Relaxed crystal structures

NiWO4 (P2/c), relaxed in r2SCAN:
{"group": "P2/c", "cell": {"a": 4.583, "b": 5.661, "c": 4.903, "beta": 89.84}, "sites": [["Ni", "2e", 0, 0.1565, 0.25], ["W", "2f", 0.5, 0.6802, 0.25], ["O", "4g", 0.241, 0.1219, 0.5952], ["O", "4g", 0.2792, 0.3912, 0.069]]}

Mn3WO6 (R-3), relaxed in HSE06:
{"group": "R-3", "cell": {"a": 8.873, "c": 10.467}, "sites": [["Mn", "18f", 0.0394, 0.2685, 0.2106], ["W", "3a", 0, 0, 0], ["W", "3b", 0, 0, 0.5], ["O", "18f", 0.0192, 0.1814, 0.8902], ["O", "18f", 0.027, 0.1924, 0.3995]]}

MgWO4 (C2/m), relaxed in r2SCAN:
{"group": "C2/m", "cell": {"a": 10.312, "b": 9.285, "c": 7.069, "beta": 107.44}, "sites": [["Mg", "4g", 0.5, 0.1806, 0], ["Mg", "4i", 0.7985, 0.5, 0.6422], ["W", "4h", 0.5, 0.2482, 0.5], ["W", "4i", 0.7318, 0.5, 0.0964], ["O", "8j", 0.5409, 0.1522, 0.302], ["O", "4i", 0.8592, 0.5, 0.9614], ["O", "8j", 0.6345, 0.3434, 0.0301], ["O", "4i", 0.3038, 0, 0.3579], ["O", "8j", 0.6427, 0.3555, 0.6084]]}
